Relaxed structures from a DFT study of perovskite BaTiO3; (110) film at -2% biaxial strain

They can include metastable forms, forms that only their symmetry keeps from distorting, and reference structures, such as a clean host or a free molecule. Many lattices were held, and may come from another functional. Learned potentials proposed many of the starting structures, and made any amorphous part.

A crystal, started in the perovskite structure (BaTiO3), loosely relaxed in PBEsol while clamped as a (110) film:
{"group": "Cmcm", "cell": {"a": 5.53, "b": 5.697, "c": 7.821}, "sites": [["Ba", "4b", 0, 0.5, 0], ["O", "4a", 0, 0, 0], ["O", "8g", 0.2485, 0.2436, 0.25], ["Ti", "4c", 0, 0.0154, 0.25]]}

A crystal, started in the perovskite structure (BaTiO3), loosely relaxed in PBEsol while clamped as a (110) film:
{"group": "C2/m", "cell": {"a": 7.948, "b": 7.821, "c": 7.919, "beta": 91.62}, "sites": [["Ba", "4g", 0, 0.2494, 0], ["Ba", "4h", 0, 0.25, 0.5], ["O", "4i", 0.0051, 0, 0.2495], ["O", "4i", 0.0052, 0.5, 0.2495], ["O", "4i", 0.2495, 0.5, 0.5021], ["O", "4i", 0.2496, 0.5, 0.0022], ["O", "8j", 0.2462, 0.25, 0.75], ["Ti", "4i", 0.2424, 0.5, 0.2445], ["Ti", "4i", 0.2426, 0, 0.2554]]}

A crystal, started in the perovskite structure (BaTiO3), relaxed in PBEsol while clamped as a (110) film:
{"group": "Amm2", "cell": {"a": 3.91, "b": 5.53, "c": 5.719}, "sites": [["Ba", "2a", 0, 0, 0.9924], ["O", "2a", 0, 0, 0.507], ["O", "4e", 0.5, 0.2472, 0.2576], ["Ti", "2b", 0.5, 0, 0.4806]]}

A crystal, started in the perovskite structure (BaTiO3), relaxed in r2SCAN+rVV10 while clamped as a (110) film:
{"group": "Amm2", "cell": {"a": 3.926, "b": 5.552, "c": 5.739}, "sites": [["Ba", "2a", 0, 0, 0.9928], ["O", "2a", 0, 0, 0.5065], ["O", "4e", 0.5, 0.2465, 0.2582], ["Ti", "2b", 0.5, 0, 0.4797]]}

A crystal, started in the perovskite structure (BaTiO3), relaxed in LDA while clamped as a (110) film:
{"group": "Amm2", "cell": {"a": 3.869, "b": 5.472, "c": 5.656}, "sites": [["Ba", "2b", 0.5, 0, 0.0062], ["O", "2b", 0.5, 0, 0.4948], ["O", "4d", 0, 0.2482, 0.7452], ["Ti", "2a", 0, 0, 0.5153]]}
